Relaxed structures: Fe6Si

In Fe6Si, the spins of the Fe atoms were started parallel, alternating in sign from one plane of Fe to the next, or absent. The atoms, the lattice and the sizes of the moments relaxed in each state.

Fe6Si (R-3m), spins ferromagnetic, relaxed in r2SCAN (VASP):
{"group": "R-3m", "cell": {"a": 4.02, "c": 17.167}, "sites": [["Fe", "6c", 0, 0, 0.1439], ["Fe", "6c", 0, 0, 0.285], ["Fe", "6c", 0, 0, 0.4268], ["Si", "3a", 0, 0, 0]]}

Fe6Si (R-3m), spins ferromagnetic, relaxed in PBEsol (VASP):
{"group": "R-3m", "cell": {"a": 3.918, "c": 16.96}, "sites": [["Fe", "6c", 0, 0, 0.1438], ["Fe", "6c", 0, 0, 0.2845], ["Fe", "6c", 0, 0, 0.4277], ["Si", "3a", 0, 0, 0]]}

Fe6Si (R-3m), spins ferromagnetic, relaxed in optPBE-vdW (VASP):
{"group": "R-3m", "cell": {"a": 3.992, "c": 17.237}, "sites": [["Fe", "6c", 0, 0, 0.144], ["Fe", "6c", 0, 0, 0.285], ["Fe", "6c", 0, 0, 0.4277], ["Si", "3a", 0, 0, 0]]}

Fe6Si (R-3m), no spin, relaxed in r2SCAN (VASP):
{"group": "R-3m", "cell": {"a": 3.858, "c": 16.707}, "sites": [["Fe", "6c", 0, 0, 0.1373], ["Fe", "6c", 0, 0, 0.2857], ["Fe", "6c", 0, 0, 0.4331], ["Si", "3a", 0, 0, 0]]}

Fe6Si (R-3m), no spin, relaxed in PBEsol (VASP):
{"group": "R-3m", "cell": {"a": 3.851, "c": 16.669}, "sites": [["Fe", "6c", 0, 0, 0.1373], ["Fe", "6c", 0, 0, 0.2855], ["Fe", "6c", 0, 0, 0.4336], ["Si", "3a", 0, 0, 0]]}

Fe6Si (R-3m), no spin, relaxed in optPBE-vdW (VASP):
{"group": "R-3m", "cell": {"a": 3.91, "c": 16.933}, "sites": [["Fe", "6c", 0, 0, 0.1366], ["Fe", "6c", 0, 0, 0.2855], ["Fe", "6c", 0, 0, 0.4338], ["Si", "3a", 0, 0, 0]]}
